Relaxed surfaces of RbNa2Li9Si12O30 (C2/m)

Miller indices refer to the conventional cell with roughly a = 15.1 Å, b = 9.0 Å, c = 10.0 Å, beta = 101.4°. A slab's termination, or an adsorbate's site, needn't be the most stable one. Unless it was free, the lattice is the bulk crystal's, which may come from another functional.

A (11-1) slab (27 Li, 6 Na, 90 O, 3 Rb and 36 Si atoms), relaxed in r2SCAN+rVV10 with the first 48 atoms held:
162
Lattice="8.8098 0 0 2.5045 11.9043 0 0 0 35.862" pbc="T T F"
Li 2.157 6.483 15.511
O 3.615 5.294 15.685
O 2.76 10.706 15.743
Na 2.2 0.695 15.848
O 9.077 2.711 15.833
O 9.4 5.388 15.837
Li 7.835 6.68 15.809
O 6.273 7.966 15.771
O 6.57 10.653 15.769
O 4.089 2.659 15.864
O 3.202 8.061 15.911
Li 4.678 6.882 16.096
O 9.047 11.094 16.418
Si 3.608 4.043 16.642
Si 9.467 4.068 16.694
Si 10.538 10.739 17.036
Si 7.563 10.777 17.076
O 2.14 3.726 17.321
Li 6.505 7.942 17.645
O 7.961 6.755 17.834
O 4.54 0.23 17.852
O 8.435 0.164 17.912
Rb 6.509 2.187 17.931
Li 3.356 8.139 17.931
O 10.59 9.413 17.885
O 8.478 4.144 18.01
O 4.582 4.21 17.95
O 4.933 6.865 17.977
O 7.561 9.523 18.028
Li 9.017 8.336 18.217
O 2.068 0.647 18.541
Si 4.985 5.539 18.826
Si 7.959 5.501 18.786
Si 0.6 0.331 19.22
Si 3.551 0.306 19.168
O 6.476 5.184 19.444
Li 2.034 9.396 19.766
O 3.94 1.663 20.029
O 8.929 1.715 19.998
Na 2.007 3.679 20.014
O 3.51 8.217 19.951
O 6.122 10.891 20.025
O 3.952 5.573 20.119
O 8.952 5.625 20.093
O 9.249 8.312 20.091
Li 7.688 9.598 20.053
O 3.098 10.984 20.177
Li 4.555 9.795 20.351
Li 6.761 1.52 8.894
O 7.446 3.378 8.99
O 2.082 3.397 9.234
O 2.136 6.345 9.229
O 7.197 6.278 9.198
O 8.308 0.622 9.37
O 5.1 0.81 9.391
Na 9.111 8.684 9.37
Li 3.768 2.02 9.511
Li 9.166 2.19 9.48
Si 7.57 4.734 9.713
O 7.382 9.986 9.668
Si 1.769 4.822 9.795
O 2.106 9.832 9.79
O 4.697 6.776 9.999
Si 10.642 11.278 10.345
Si 7.705 11.391 10.301
O 9.057 4.915 10.436
Rb 4.773 9.81 10.438
Si 6.21 6.538 10.483
Si 3.172 6.611 10.49
O 6.46 4.963 11.042
O 2.875 5.08 11.097
O 9.16 11.4 11.125
Li 2.29 3.056 11.268
O 0.727 2.245 11.529
O 3.821 2.28 11.49
O 6.6 7.629 11.576
O 2.877 7.75 11.558
O 6.65 11.573 11.647
Li 4.918 3.718 11.728
O 2.852 11.51 11.713
Li 8.529 3.646 11.872
O 9.134 8.067 12.179
Si 3.745 0.998 12.442
Si 0.748 0.958 12.471
Si 1.813 7.807 12.813
Si 7.655 7.828 12.839
O 2.254 0.825 13.151
Li 6.664 4.959 13.447
Na 9.157 11.055 13.382
O 8.157 3.832 13.592
O 5.009 3.928 13.612
O 1.953 6.434 13.604
O 7.237 9.202 13.631
O 4.747 1.226 13.737
O 2.142 9.136 13.712
O 8.524 1.17 13.76
Li 3.469 5.201 13.832
O 7.625 6.538 13.759
Li 9.155 5.444 13.987
O 4.69 9.603 14.309
Si 8.099 2.548 14.526
Si 5.087 2.609 14.53
Si 6.184 9.291 14.908
Si 3.214 9.32 14.956
O 6.59 2.38 15.136
O 6.428 1.994 20.726
Si 3.498 6.958 20.906
Si 9.338 6.987 20.954
Si 4.919 1.826 21.337
Si 7.931 1.765 21.332
O 2.022 6.675 21.553
Li 6.367 10.834 21.875
Li 3.244 11.077 22.03
O 8.271 3.148 22.125
O 4.494 3.204 22.102
O 4.57 7.142 22.15
O 7.897 9.74 22.103
O 8.009 0.446 22.25
O 8.285 7.076 22.231
O 4.861 0.542 22.27
O 4.759 9.844 22.258
Li 8.858 11.319 22.415
Na 6.365 5.223 22.48
O 1.954 3.549 22.711
Si 7.867 8.45 23.023
Si 4.9 8.471 23.049
Si 3.46 3.416 23.391
Si 9.273 3.376 23.42
O 6.388 8.211 23.683
Li 4.488 0.727 23.99
Li 8.099 0.656 24.134
O 3.86 4.768 24.149
O 8.873 4.705 24.215
O 3.481 2.128 24.333
O 3.835 8.528 24.304
O 8.922 8.649 24.286
O 9.197 2.093 24.372
Li 1.918 1.318 24.594
O 6.362 4.878 24.737
O 3.837 11.198 24.765
O 9.062 11.316 24.82
Rb 1.939 6.468 25.424
Si 3.54 9.668 25.372
Si 9.312 9.74 25.379
O 6.465 11.363 25.426
Si 4.881 5 25.517
Si 7.818 4.887 25.561
O 2.016 9.502 25.863
O 4.606 6.447 26.072
Si 4.944 11.456 26.067
Si 7.952 11.544 26.149
O 8.14 6.292 26.194
Li 3.852 2.184 26.382
Li 9.25 2.354 26.351
O 7.918 3.564 26.471
O 4.71 3.752 26.492
Na 6.411 7.594 26.492
O 2.126 0.977 26.628
O 4.576 9.933 26.633
O 8.325 10 26.664
O 5.571 0.996 26.872
Li 6.257 2.854 26.968

A (131) slab (36 Li, 8 Na, 120 O, 4 Rb and 48 Si atoms), relaxed in r2SCAN+rVV10 with the first 94 atoms held:
216
Lattice="12.1649 0 0 0.0581 19.7427 0 0 0 29.1476" pbc="T T F"
O 1.783 1.742 12.221
O 0.387 3.897 12.273
Li 2.151 7.671 12.282
O 11.129 10.68 12.3
O 3.915 6.883 12.447
Li 0.738 9.869 12.447
O 2.496 13.641 12.465
O 1.117 15.841 12.549
O 11.976 13.464 12.62
Si 4.175 18.626 12.609
Si 0.062 5.464 12.657
Rb 8.685 6.579 12.832
O 8.648 9.796 12.814
Li 8.714 16.451 12.832
O 8.721 3.362 12.851
Si 5.143 7.694 13.008
O 5.452 19.438 13.045
Si 1.088 14.275 13.055
O 4.145 17.06 13.115
Li 4.467 3.289 13.217
O 1.289 6.276 13.217
O 2.766 19.26 13.2
O 6.24 2.479 13.365
Li 3.054 5.488 13.383
O 4.817 9.261 13.392
O 3.421 11.416 13.444
Si 6.504 14.248 13.527
Si 2.381 1.086 13.602
O 2.126 9.06 13.561
Na 11.032 2.251 13.772
O 11.005 5.366 13.758
Li 11.034 12.075 13.762
O 11.103 18.714 13.781
Si 7.465 3.289 13.933
Si 3.407 9.87 13.99
O 6.464 12.68 14.047
O 7.792 15.044 13.965
O 5.121 14.906 14.117
Li 6.846 18.651 14.139
O 3.617 1.883 14.168
Li 5.377 1.092 14.314
O 7.102 4.837 14.336
O 8.606 17.86 14.286
O 5.759 7.062 14.406
O 4.431 4.698 14.489
Si 8.816 9.873 14.463
Si 4.758 16.454 14.52
O 1.12 1.029 14.672
Li 1.189 7.668 14.691
O 1.218 14.377 14.695
Na 1.191 17.492 14.681
Si 5.719 5.495 14.926
O 10.097 10.683 14.892
Si 9.842 18.656 14.851
O 8.802 8.326 15.009
O 7.406 10.482 15.061
Li 9.169 14.255 15.07
O 5.983 17.264 15.088
O 10.934 13.467 15.236
Li 7.756 16.453 15.236
O 9.457 0.482 15.253
O 8.078 2.683 15.338
O 6.771 0.305 15.408
Si 11.135 5.467 15.398
Si 7.08 12.048 15.445
Li 3.509 3.292 15.621
O 3.575 9.947 15.639
Rb 3.538 13.163 15.621
O 3.502 16.38 15.603
Si 8.048 1.117 15.844
O 0.247 6.279 15.833
Si 12.161 14.279 15.796
O 11.106 3.902 15.904
O 9.727 6.102 15.988
Li 11.485 9.873 16.006
O 8.308 12.86 16.006
O 1.094 9.063 16.154
Li 10.072 12.072 16.172
O 11.836 15.845 16.181
O 10.44 18.001 16.232
Si 1.3 1.09 16.315
O 9.145 15.644 16.35
Si 9.399 7.671 16.39
O 5.858 11.95 16.547
O 5.898 5.555 16.57
Na 5.885 8.835 16.561
Li 5.887 18.659 16.55
Si 2.319 9.873 16.722
O 2.587 1.886 16.753
Si 10.426 16.454 16.778
O 1.318 19.265 16.835
O 12.082 1.748 16.905
Li 1.642 5.492 16.928
O 10.636 8.467 16.956
Li 6.379 6.637 8.128
O 6.313 2.132 8.199
Li 9.379 18.852 8.317
O 7.855 5.521 8.385
O 4.744 19.589 8.644
O 8.602 17.296 8.874
Si 5.404 1.294 9.134
Li 7.97 1.826 9.095
Li 6.525 4.056 9.057
O 6.814 14.982 9.246
O 10.333 6.689 9.28
O 11.91 1.569 9.425
O 5.529 7.513 9.433
O 9.358 0.527 9.496
Na 11.723 4.02 9.516
Si 8.746 6.215 9.507
Rb 1.817 19.464 9.5
O 4.547 4.719 9.621
Si 7.462 16.486 9.582
O 6.166 17.424 9.886
O 1.977 3.397 10.007
O 10.839 12.777 9.976
Si 5.326 18.789 9.965
O 4.298 2.097 10.061
O 8.063 7.556 10.091
Si 10.594 1.319 10.23
Si 3.654 3.61 10.234
Si 9.502 12.081 10.234
O 2.031 16.643 10.2
O 6.287 0.325 10.302
Li 9.99 16.699 10.29
Li 4.425 6.477 10.423
O 0.578 7.992 10.354
Si 6.584 8.269 10.37
O 6.641 9.833 10.353
O 9.329 10.534 10.396
Si 11.337 7.335 10.472
O 8.201 12.983 10.473
O 11.564 15.908 10.52
O 7.362 2.86 10.605
O 10.028 2.824 10.653
O 8.825 5.082 10.745
Si 7.349 14.345 10.666
Na 3.452 14.781 10.681
Li 8.512 19.136 10.676
O 4.143 12.397 11.009
Li 11.391 14.214 10.959
O 8.18 15.769 10.981
O 4.104 18.601 10.979
Si 0.737 16.59 11.084
Si 8.671 3.543 11.19
O 11.509 5.9 11.297
Li 12.18 11.905 11.279
O 10.345 8.265 11.442
Si 1.715 3.219 11.628
O 1.644 11.257 11.552
O 9.67 18 11.631
O 0.237 18.145 11.577
O 10.827 0.602 11.739
Li 6.366 1.616 11.742
Si 9.923 9.782 11.773
Na 5.754 11.107 11.829
O 3.246 3.862 11.906
O 6.346 7.695 11.948
O 6.344 14.151 11.892
Si 2.927 12.088 11.955
Si 11 18.747 12.119
Na 8.818 4.357 17.145
O 3.474 4.613 17.21
Li 0.072 7.644 17.168
O 1.922 11.407 17.217
O 0.671 13.704 17.212
Si 3.694 16.368 17.229
Si 11.594 3.283 17.398
O 8.122 7.692 17.395
O 8.145 1.288 17.48
Si 0.545 12.13 17.479
O 11.347 11.45 17.565
Si 4.739 5.425 17.671
O 3.834 14.817 17.71
Li 3.671 0.85 17.827
Li 7.91 13.257 17.794
O 2.288 16.974 17.789
O 4.915 17.219 17.785
O 0.738 4.056 17.866
Li 2.339 3.335 17.981
Si 8.518 16.048 18.047
O 3.011 9.224 18.081
O 7.821 17.532 18.072
O 4.391 6.958 18.212
Si 5.796 11.556 18.195
O 10.32 3.109 18.313
O 1.644 6.884 18.339
Si 2.956 7.658 18.286
Si 1.685 18.461 18.259
O 6.084 19.599 18.319
O 5.878 9.983 18.382
O 10.123 16.327 18.391
Li 7.513 8.978 18.505
Rb 10.623 0.219 18.637
O 4.336 12.334 18.569
Si 7.216 0.951 18.716
O 7.64 14.958 18.704
O 2.913 19.317 18.947
O 5.409 4.633 19.003
O 6.97 12.313 18.968
Si 3.866 13.82 19.048
Na 0.914 15.644 19.049
Si 5.194 3.075 19.177
Li 5.754 15.961 19.195
O 0.466 18.111 19.181
Si 6.97 18.385 19.204
Li 4.421 18.228 19.278
O 3.861 2.318 19.406
O 6.582 2.299 19.378
O 7.972 19.63 19.745
O 2.437 13.932 19.788
Li 6.67 13.759 19.93
Li 2.675 1.001 20.03
O 4.94 14.486 20.095
O 6.082 17.6 20.203
Li 3.463 14.472 21.229

A (131) slab (36 Li, 8 Na, 120 O, 4 Rb and 48 Si atoms), relaxed in r2SCAN+rVV10 with the first 94 atoms held:
216
Lattice="12.1649 0 0 0.0581 19.7427 0 0 0 29.1476" pbc="T T F"
O 1.783 1.742 12.221
O 0.387 3.897 12.273
Li 2.151 7.671 12.282
O 11.129 10.68 12.3
O 3.915 6.883 12.447
Li 0.738 9.869 12.447
O 2.496 13.641 12.465
O 1.117 15.841 12.549
O 11.976 13.464 12.62
Si 4.175 18.626 12.609
Si 0.062 5.464 12.657
Rb 8.685 6.579 12.832
O 8.648 9.796 12.814
Li 8.714 16.451 12.832
O 8.721 3.362 12.851
Si 5.143 7.694 13.008
O 5.452 19.438 13.045
Si 1.088 14.275 13.055
O 4.145 17.06 13.115
Li 4.467 3.289 13.217
O 1.289 6.276 13.217
O 2.766 19.26 13.2
O 6.24 2.479 13.365
Li 3.054 5.488 13.383
O 4.817 9.261 13.392
O 3.421 11.416 13.444
Si 6.504 14.248 13.527
Si 2.381 1.086 13.602
O 2.126 9.06 13.561
Na 11.032 2.251 13.772
O 11.005 5.366 13.758
Li 11.034 12.075 13.762
O 11.103 18.714 13.781
Si 7.465 3.289 13.933
Si 3.407 9.87 13.99
O 6.464 12.68 14.047
O 7.792 15.044 13.965
O 5.121 14.906 14.117
Li 6.846 18.651 14.139
O 3.617 1.883 14.168
Li 5.377 1.092 14.314
O 7.102 4.837 14.336
O 8.606 17.86 14.286
O 5.759 7.062 14.406
O 4.431 4.698 14.489
Si 8.816 9.873 14.463
Si 4.758 16.454 14.52
O 1.12 1.029 14.672
Li 1.189 7.668 14.691
O 1.218 14.377 14.695
Na 1.191 17.492 14.681
Si 5.719 5.495 14.926
O 10.097 10.683 14.892
Si 9.842 18.656 14.851
O 8.802 8.326 15.009
O 7.406 10.482 15.061
Li 9.169 14.255 15.07
O 5.983 17.264 15.088
O 10.934 13.467 15.236
Li 7.756 16.453 15.236
O 9.457 0.482 15.253
O 8.078 2.683 15.338
O 6.771 0.305 15.408
Si 11.135 5.467 15.398
Si 7.08 12.048 15.445
Li 3.509 3.292 15.621
O 3.575 9.947 15.639
Rb 3.538 13.163 15.621
O 3.502 16.38 15.603
Si 8.048 1.117 15.844
O 0.247 6.279 15.833
Si 12.161 14.279 15.796
O 11.106 3.902 15.904
O 9.727 6.102 15.988
Li 11.485 9.873 16.006
O 8.308 12.86 16.006
O 1.094 9.063 16.154
Li 10.072 12.072 16.172
O 11.836 15.845 16.181
O 10.44 18.001 16.232
Si 1.3 1.09 16.315
O 9.145 15.644 16.35
Si 9.399 7.671 16.39
O 5.858 11.95 16.547
O 5.898 5.555 16.57
Na 5.885 8.835 16.561
Li 5.887 18.659 16.55
Si 2.319 9.873 16.722
O 2.587 1.886 16.753
Si 10.426 16.454 16.778
O 1.318 19.265 16.835
O 12.082 1.748 16.905
Li 1.642 5.492 16.928
O 10.636 8.467 16.956
Li 6.355 6.619 8.132
O 6.313 2.134 8.199
Li 9.376 18.848 8.325
O 7.842 5.522 8.386
O 4.743 19.593 8.644
O 8.605 17.285 8.864
Si 5.404 1.296 9.134
Li 7.969 1.825 9.096
Li 6.526 4.045 9.06
O 6.811 14.98 9.245
O 10.324 6.687 9.279
O 11.906 1.57 9.423
O 5.514 7.519 9.435
O 9.354 0.528 9.499
Na 11.731 4.012 9.517
Si 8.739 6.213 9.505
Rb 1.817 19.472 9.51
O 4.543 4.724 9.618
Si 7.462 16.485 9.577
O 6.167 17.426 9.875
O 1.976 3.397 10.008
O 10.84 12.775 9.98
Si 5.326 18.79 9.963
O 4.3 2.101 10.061
O 8.055 7.56 10.083
Si 10.591 1.321 10.23
Si 3.653 3.612 10.234
Si 9.5 12.083 10.238
O 2.028 16.648 10.202
O 6.288 0.325 10.301
O 0.572 7.994 10.34
O 6.621 9.832 10.345
Li 9.989 16.702 10.287
Li 4.409 6.476 10.43
Si 6.579 8.263 10.371
O 9.319 10.537 10.401
Si 11.332 7.333 10.468
O 8.2 12.985 10.476
O 11.562 15.909 10.522
O 7.36 2.86 10.604
O 10.026 2.828 10.65
O 8.816 5.084 10.745
Si 7.346 14.347 10.667
Na 3.453 14.824 10.71
Li 8.509 19.153 10.695
O 4.15 12.388 11.017
Li 11.388 14.216 10.962
O 8.175 15.771 10.98
O 4.106 18.598 10.977
Si 0.733 16.593 11.086
Si 8.668 3.542 11.192
O 11.509 5.901 11.296
Li 12.178 11.908 11.279
O 10.341 8.266 11.436
O 1.648 11.259 11.544
Si 1.716 3.219 11.63
O 9.669 18.002 11.628
O 0.234 18.147 11.577
O 10.825 0.604 11.738
Li 6.361 1.614 11.748
Si 9.923 9.782 11.774
O 3.246 3.864 11.905
O 6.346 7.701 11.946
Na 5.77 11.104 11.867
O 6.339 14.149 11.891
Si 2.927 12.09 11.962
Si 10.998 18.749 12.121
Na 8.813 4.362 17.167
O 3.463 4.63 17.196
Li 0.074 7.642 17.174
O 1.924 11.408 17.215
O 0.672 13.703 17.209
Si 3.692 16.366 17.23
Si 11.596 3.283 17.398
O 8.121 7.695 17.392
O 8.148 1.283 17.479
Si 0.547 12.13 17.481
O 11.348 11.45 17.562
Si 4.739 5.417 17.674
O 3.827 14.812 17.705
Li 3.668 0.878 17.846
Li 7.913 13.252 17.799
O 2.285 16.973 17.785
O 4.917 17.209 17.784
O 0.741 4.058 17.863
Li 2.346 3.338 17.989
O 3.015 9.221 18.076
Si 8.522 16.041 18.051
O 7.829 17.524 18.07
O 4.394 6.955 18.217
Si 5.793 11.554 18.197
O 10.323 3.113 18.314
O 1.642 6.89 18.336
Si 2.96 7.655 18.287
Si 1.689 18.462 18.26
O 6.097 19.587 18.324
O 5.876 9.982 18.38
O 10.129 16.318 18.39
Li 7.504 8.967 18.513
O 4.333 12.332 18.566
Rb 10.632 0.233 18.658
Si 7.223 0.951 18.722
O 7.647 14.949 18.706
O 2.918 19.314 18.946
O 5.405 4.62 18.994
O 6.967 12.311 18.97
Si 3.861 13.818 19.045
Si 5.202 3.043 19.097
Na 0.907 15.661 19.061
Li 5.752 15.966 19.199
O 0.468 18.11 19.18
Si 6.988 18.382 19.207
Li 4.444 18.248 19.263
O 3.864 2.305 19.401
O 6.594 2.286 19.405
O 7.992 19.623 19.742
O 2.431 13.928 19.785
Li 6.666 13.759 19.931
Li 2.713 0.991 20.052
O 4.935 14.485 20.09
O 6.098 17.593 20.202
Li 3.458 14.472 21.227
